Relaxed structures from a DFT study of AlO adsorbed on Ru(0001)

They can include metastable forms and reference structures, such as a clean host or a free molecule. Learned potentials proposed many of the starting structures, and made any amorphous part.

A slab (AlORu64), relaxed in rev-vdW-DF2 with the first 32 atoms held:
66
Lattice="10.8425 0 0 -5.4212 9.3898 0 0 0 22.5" pbc="T T F"
Ru 0 1.565 6
Ru 2.711 1.565 6
Ru 5.421 1.565 6
Ru 8.132 1.565 6
Ru -1.355 3.912 6
Ru 1.355 3.912 6
Ru 4.066 3.912 6
Ru 6.777 3.912 6
Ru -2.711 6.26 6
Ru 0 6.26 6
Ru 2.711 6.26 6
Ru 5.421 6.26 6
Ru -4.066 8.607 6
Ru -1.355 8.607 6
Ru 1.355 8.607 6
Ru 4.066 8.607 6
Ru 1.355 0.783 8.138
Ru 4.066 0.783 8.138
Ru 6.777 0.783 8.138
Ru 9.487 0.783 8.138
Ru 0 3.13 8.138
Ru 2.711 3.13 8.138
Ru 5.421 3.13 8.138
Ru 8.132 3.13 8.138
Ru -1.355 5.477 8.138
Ru 1.355 5.477 8.138
Ru 4.066 5.477 8.138
Ru 6.777 5.477 8.138
Ru -2.711 7.825 8.138
Ru 0 7.825 8.138
Ru 2.711 7.825 8.138
Ru 5.421 7.825 8.138
Ru -1.344 8.597 10.248
Ru 1.353 8.597 10.248
Ru 0.007 1.562 10.272
Ru 2.718 1.56 10.265
Ru 5.427 1.563 10.281
Ru 8.136 1.562 10.265
Ru -1.347 3.907 10.277
Ru 1.358 3.908 10.279
Ru 4.073 3.911 10.267
Ru 6.782 3.913 10.268
Ru 0.006 6.247 10.277
Ru -2.709 6.255 10.272
Ru 2.721 6.253 10.274
Ru 5.427 6.258 10.268
Ru -4.06 8.605 10.268
Ru 4.071 8.605 10.269
Ru 1.361 0.776 12.334
Ru 9.487 0.776 12.335
Ru 0.001 3.121 12.336
Ru 2.694 3.137 12.331
Ru 8.157 3.138 12.331
Ru -1.355 5.475 12.332
Ru 1.362 5.476 12.332
Ru 4.047 5.5 12.331
Ru 6.803 5.503 12.331
Ru -2.706 7.83 12.331
Ru 0.002 7.808 12.329
Ru 2.71 7.831 12.331
Ru 5.423 7.834 12.331
Ru 4.001 0.738 12.355
Ru 6.848 0.74 12.353
Ru 5.426 3.197 12.356
Al 5.426 1.464 14.304
O 5.429 3.208 14.354

A slab (AlORu64), relaxed in rev-vdW-DF2 with the first 32 atoms held:
66
Lattice="10.8425 0 0 -5.4212 9.3898 0 0 0 22.5" pbc="T T F"
Ru 0 1.565 6
Ru 2.711 1.565 6
Ru 5.421 1.565 6
Ru 8.132 1.565 6
Ru -1.355 3.912 6
Ru 1.355 3.912 6
Ru 4.066 3.912 6
Ru 6.777 3.912 6
Ru -2.711 6.26 6
Ru 0 6.26 6
Ru 2.711 6.26 6
Ru 5.421 6.26 6
Ru -4.066 8.607 6
Ru -1.355 8.607 6
Ru 1.355 8.607 6
Ru 4.066 8.607 6
Ru 1.355 0.783 8.138
Ru 4.066 0.783 8.138
Ru 6.777 0.783 8.138
Ru 9.487 0.783 8.138
Ru 0 3.13 8.138
Ru 2.711 3.13 8.138
Ru 5.421 3.13 8.138
Ru 8.132 3.13 8.138
Ru -1.355 5.477 8.138
Ru 1.355 5.477 8.138
Ru 4.066 5.477 8.138
Ru 6.777 5.477 8.138
Ru -2.711 7.825 8.138
Ru 0 7.825 8.138
Ru 2.711 7.825 8.138
Ru 5.421 7.825 8.138
Ru 0.011 1.562 10.269
Ru 2.71 1.553 10.256
Ru 5.435 1.552 10.256
Ru 8.136 1.562 10.268
Ru -1.347 3.902 10.273
Ru 1.355 3.917 10.268
Ru 4.072 3.915 10.258
Ru 6.788 3.918 10.272
Ru -2.704 6.258 10.282
Ru 0.009 6.257 10.282
Ru 2.71 6.253 10.265
Ru 5.437 6.253 10.265
Ru -4.056 8.602 10.272
Ru -1.35 8.603 10.289
Ru 1.361 8.603 10.274
Ru 4.074 8.601 10.263
Ru 1.326 0.76 12.331
Ru 6.81 0.766 12.329
Ru 9.49 0.778 12.328
Ru 0.005 3.129 12.331
Ru 2.699 3.083 12.336
Ru 5.438 3.086 12.335
Ru 8.134 3.128 12.329
Ru -1.351 5.468 12.336
Ru 1.339 5.481 12.344
Ru 6.803 5.482 12.342
Ru -2.71 7.817 12.338
Ru 0.011 7.815 12.335
Ru 2.713 7.828 12.329
Ru 5.424 7.832 12.329
Ru 4.07 0.818 12.361
Ru 4.074 5.552 12.371
O 4.062 2.417 13.939
Al 4.063 4.154 14.399

A slab (AlORu64), relaxed in rev-vdW-DF2 with the first 32 atoms held:
66
Lattice="10.8425 0 0 -5.4212 9.3898 0 0 0 22.5" pbc="T T F"
Ru 0 1.565 6
Ru 2.711 1.565 6
Ru 5.421 1.565 6
Ru 8.132 1.565 6
Ru -1.355 3.912 6
Ru 1.355 3.912 6
Ru 4.066 3.912 6
Ru 6.777 3.912 6
Ru -2.711 6.26 6
Ru 0 6.26 6
Ru 2.711 6.26 6
Ru 5.421 6.26 6
Ru -4.066 8.607 6
Ru -1.355 8.607 6
Ru 1.355 8.607 6
Ru 4.066 8.607 6
Ru 1.355 0.783 8.138
Ru 4.066 0.783 8.138
Ru 6.777 0.783 8.138
Ru 9.487 0.783 8.138
Ru 0 3.13 8.138
Ru 2.711 3.13 8.138
Ru 5.421 3.13 8.138
Ru 8.132 3.13 8.138
Ru -1.355 5.477 8.138
Ru 1.355 5.477 8.138
Ru 4.066 5.477 8.138
Ru 6.777 5.477 8.138
Ru -2.711 7.825 8.138
Ru 0 7.825 8.138
Ru 2.711 7.825 8.138
Ru 5.421 7.825 8.138
Ru 5.418 1.567 10.248
Ru 4.075 8.602 10.222
Ru 0.009 1.572 10.262
Ru 2.72 1.56 10.273
Ru 8.145 1.568 10.281
Ru -1.349 3.909 10.272
Ru 1.359 3.91 10.276
Ru 4.075 3.906 10.273
Ru 6.784 3.907 10.273
Ru 2.709 6.249 10.262
Ru -2.704 6.256 10.27
Ru 0.006 6.257 10.272
Ru 5.433 6.264 10.28
Ru -4.064 8.595 10.28
Ru -1.347 8.604 10.273
Ru 1.359 8.594 10.281
Ru 1.391 0.798 12.323
Ru 4.062 0.777 12.329
Ru 9.523 0.783 12.342
Ru 0.003 3.125 12.33
Ru 2.711 3.129 12.331
Ru 5.424 3.136 12.329
Ru 8.14 3.148 12.345
Ru 4.07 5.439 12.323
Ru -1.357 5.478 12.334
Ru 1.361 5.478 12.33
Ru 6.781 5.471 12.331
Ru -2.703 7.824 12.331
Ru -0.012 7.808 12.345
Ru 2.728 7.794 12.341
Ru 6.73 0.809 12.366
Ru 5.409 7.832 12.376
O 4.007 8.643 13.889
Al 7.933 0.114 14.433

A slab (AlORu64), relaxed in rev-vdW-DF2 with the first 32 atoms held:
66
Lattice="10.8425 0 0 -5.4212 9.3898 0 0 0 22.5" pbc="T T F"
Ru 0 1.565 6
Ru 2.711 1.565 6
Ru 5.421 1.565 6
Ru 8.132 1.565 6
Ru -1.355 3.912 6
Ru 1.355 3.912 6
Ru 4.066 3.912 6
Ru 6.777 3.912 6
Ru -2.711 6.26 6
Ru 0 6.26 6
Ru 2.711 6.26 6
Ru 5.421 6.26 6
Ru -4.066 8.607 6
Ru -1.355 8.607 6
Ru 1.355 8.607 6
Ru 4.066 8.607 6
Ru 1.355 0.783 8.138
Ru 4.066 0.783 8.138
Ru 6.777 0.783 8.138
Ru 9.487 0.783 8.138
Ru 0 3.13 8.138
Ru 2.711 3.13 8.138
Ru 5.421 3.13 8.138
Ru 8.132 3.13 8.138
Ru -1.355 5.477 8.138
Ru 1.355 5.477 8.138
Ru 4.066 5.477 8.138
Ru 6.777 5.477 8.138
Ru -2.711 7.825 8.138
Ru 0 7.825 8.138
Ru 2.711 7.825 8.138
Ru 5.421 7.825 8.138
Ru 8.144 1.554 10.245
Ru 5.423 6.267 10.244
Ru 0.008 1.565 10.276
Ru 2.719 1.563 10.273
Ru 5.429 1.562 10.27
Ru -1.353 3.915 10.273
Ru 1.363 3.907 10.269
Ru 4.073 3.91 10.271
Ru 6.781 3.907 10.267
Ru -2.7 6.253 10.274
Ru 0.016 6.263 10.257
Ru 2.715 6.253 10.281
Ru -4.056 8.604 10.277
Ru -1.35 8.604 10.269
Ru 1.358 8.605 10.279
Ru 4.072 8.603 10.27
Ru 1.361 0.785 12.334
Ru 4.069 0.781 12.334
Ru 6.78 0.784 12.334
Ru 9.491 0.782 12.328
Ru 0.014 3.105 12.337
Ru 2.714 3.131 12.335
Ru 5.421 3.128 12.338
Ru -1.3 5.506 12.345
Ru 1.387 5.482 12.328
Ru 4.073 5.473 12.333
Ru -2.724 7.845 12.339
Ru 0.023 7.849 12.329
Ru 2.718 7.827 12.329
Ru 5.425 7.824 12.329
Ru 8.123 3.063 12.354
Ru 6.717 5.495 12.353
Al 8.078 4.66 14.326
O -1.261 5.536 14.353

A slab (AlORu64), relaxed in rev-vdW-DF2 with the first 32 atoms held:
66
Lattice="10.8425 0 0 -5.4212 9.3898 0 0 0 22.5" pbc="T T F"
Ru 0 1.565 6
Ru 2.711 1.565 6
Ru 5.421 1.565 6
Ru 8.132 1.565 6
Ru -1.355 3.912 6
Ru 1.355 3.912 6
Ru 4.066 3.912 6
Ru 6.777 3.912 6
Ru -2.711 6.26 6
Ru 0 6.26 6
Ru 2.711 6.26 6
Ru 5.421 6.26 6
Ru -4.066 8.607 6
Ru -1.355 8.607 6
Ru 1.355 8.607 6
Ru 4.066 8.607 6
Ru 1.355 0.783 8.138
Ru 4.066 0.783 8.138
Ru 6.777 0.783 8.138
Ru 9.487 0.783 8.138
Ru 0 3.13 8.138
Ru 2.711 3.13 8.138
Ru 5.421 3.13 8.138
Ru 8.132 3.13 8.138
Ru -1.355 5.477 8.138
Ru 1.355 5.477 8.138
Ru 4.066 5.477 8.138
Ru 6.777 5.477 8.138
Ru -2.711 7.825 8.138
Ru 0 7.825 8.138
Ru 2.711 7.825 8.138
Ru 5.421 7.825 8.138
Ru 0 1.552 10.271
Ru 2.714 1.563 10.267
Ru 5.43 1.562 10.263
Ru 8.145 1.556 10.265
Ru -1.355 3.906 10.258
Ru 1.373 3.908 10.256
Ru 4.072 3.91 10.274
Ru 6.781 3.917 10.265
Ru -2.715 6.258 10.268
Ru 0.01 6.267 10.255
Ru 2.716 6.258 10.288
Ru 5.428 6.254 10.281
Ru -4.054 8.606 10.272
Ru -1.348 8.6 10.269
Ru 1.364 8.601 10.272
Ru 4.071 8.603 10.282
Ru 1.357 0.783 12.328
Ru 4.07 0.783 12.327
Ru 6.77 0.777 12.329
Ru 9.495 0.758 12.341
Ru 0.046 3.138 12.335
Ru 2.741 3.11 12.329
Ru 5.42 3.127 12.328
Ru -1.322 5.512 12.335
Ru 4.079 5.473 12.334
Ru 6.765 5.49 12.343
Ru -2.708 7.821 12.33
Ru 2.717 7.829 12.338
Ru 5.431 7.826 12.336
Ru 0.004 7.862 12.33
Ru 8.072 3.087 12.37
Ru 1.326 5.457 12.36
O -0.059 4.66 13.936
Al -1.57 3.806 14.398
